Relaxed crystal structures

SrCu3Si (P4/nmm), relaxed in r2SCAN:
{"group": "P4/nmm", "origin": 2, "cell": {"a": 5.968, "c": 4.919}, "sites": [["Sr", "2a", 0.75, 0.25, 0], ["Cu", "2c", 0.25, 0.25, 0.2189], ["Cu", "4e", 0, 0, 0.5], ["Si", "2c", 0.25, 0.25, 0.7257]]}

Sr4Cu3Zn (P-6m2), relaxed in r2SCAN:
{"group": "P-6m2", "cell": {"a": 4.334, "c": 15.73}, "sites": [["Sr", "2i", "2/3", "1/3", 0.1258], ["Sr", "2h", "1/3", "2/3", 0.3677], ["Cu", "1a", 0, 0, 0], ["Cu", "1c", "1/3", "2/3", 0], ["Cu", "1b", 0, 0, 0.5], ["Zn", "1f", "2/3", "1/3", 0.5]]}

SrCaCu2 (P63mc), relaxed in r2SCAN:
{"group": "P6_3mc", "cell": {"a": 4.224, "c": 14.917}, "sites": [["Sr", "2b", "1/3", "2/3", 0.613], ["Ca", "2b", "1/3", "2/3", 0.8709], ["Cu", "2a", 0, 0, 0.2508], ["Cu", "2b", "1/3", "2/3", 0.2509]]}

Sr4Cu3Zn (R3m), relaxed in r2SCAN:
{"group": "R3m", "cell": {"a": 4.332, "c": 47.27}, "sites": [["Sr", "3a", 0, 0, 0.0419], ["Sr", "3a", 0, 0, 0.9581], ["Sr", "3a", 0, 0, 0.4559], ["Sr", "3a", 0, 0, 0.544], ["Cu", "3a", 0, 0, 0.3334], ["Cu", "3a", 0, 0, 0.6666], ["Cu", "3a", 0, 0, 0.1665], ["Zn", "3a", 0, 0, 0.8333]]}

Sr4Cu3Ga (P-6m2), relaxed in PBEsol:
{"group": "P-6m2", "cell": {"a": 4.297, "c": 15.443}, "sites": [["Sr", "2i", "2/3", "1/3", 0.1252], ["Sr", "2h", "1/3", "2/3", 0.3687], ["Cu", "1a", 0, 0, 0], ["Cu", "1c", "1/3", "2/3", 0], ["Cu", "1b", 0, 0, 0.5], ["Ga", "1f", "2/3", "1/3", 0.5]]}

Sr3Cu3Zn (R3m), relaxed in r2SCAN:
{"group": "R3m", "cell": {"a": 4.307, "c": 36.628}, "sites": [["Sr", "3a", 0, 0, 0], ["Sr", "3a", 0, 0, 0.1113], ["Sr", "3a", 0, 0, 0.8822], ["Cu", "3a", 0, 0, 0.3909], ["Cu", "3a", 0, 0, 0.7243], ["Cu", "3a", 0, 0, 0.2717], ["Zn", "3a", 0, 0, 0.6059]]}

CaCu (P63/mmc), no spin, relaxed in r2SCAN:
{"group": "P6_3/mmc", "cell": {"a": 4.15, "c": 14.267}, "sites": [["Ca", "4f", "1/3", "2/3", 0.62], ["Cu", "2b", 0, 0, 0.25], ["Cu", "2c", "1/3", "2/3", 0.25]]}

Sr2Cu2Hg (R-3m), relaxed in PBEsol:
{"group": "R-3m", "cell": {"a": 4.261, "c": 25.299}, "sites": [["Sr", "6c", 0, 0, 0.4212], ["Cu", "6c", 0, 0, 0.1665], ["Hg", "3a", 0, 0, 0]]}

SrCu (P63/mmc), relaxed in PBEsol:
{"group": "P6_3/mmc", "cell": {"a": 4.251, "c": 15.283}, "sites": [["Sr", "4f", "1/3", "2/3", 0.6218], ["Cu", "2b", 0, 0, 0.25], ["Cu", "2c", "1/3", "2/3", 0.25]]}

SrCu (Cmcm), relaxed in PBEsol:
{"group": "Cmcm", "cell": {"a": 4.354, "b": 11.471, "c": 4.323}, "sites": [["Sr", "4c", 0, 0.1395, 0.25], ["Cu", "4c", 0, 0.4468, 0.25]]}

Sr4Cu4Cd (P-3m1), relaxed in r2SCAN:
{"group": "P-3m1", "cell": {"a": 4.294, "c": 16.672}, "sites": [["Sr", "2d", "1/3", "2/3", 0.1429], ["Sr", "2d", "1/3", "2/3", 0.3847], ["Cu", "2c", 0, 0, 0.2649], ["Cu", "2d", "1/3", "2/3", 0.734], ["Cd", "1a", 0, 0, 0]]}

Sr2Cu2Tl (R-3m), relaxed in PBEsol:
{"group": "R-3m", "cell": {"a": 4.169, "c": 27.543}, "sites": [["Sr", "6c", 0, 0, 0.425], ["Cu", "6c", 0, 0, 0.1665], ["Tl", "3a", 0, 0, 0]]}

Sr4Cu3Hg (P-6m2), relaxed in r2SCAN:
{"group": "P-6m2", "cell": {"a": 4.444, "c": 15.648}, "sites": [["Sr", "2i", "2/3", "1/3", 0.1233], ["Sr", "2h", "1/3", "2/3", 0.3649], ["Cu", "1a", 0, 0, 0], ["Cu", "1c", "1/3", "2/3", 0], ["Cu", "1b", 0, 0, 0.5], ["Hg", "1f", "2/3", "1/3", 0.5]]}
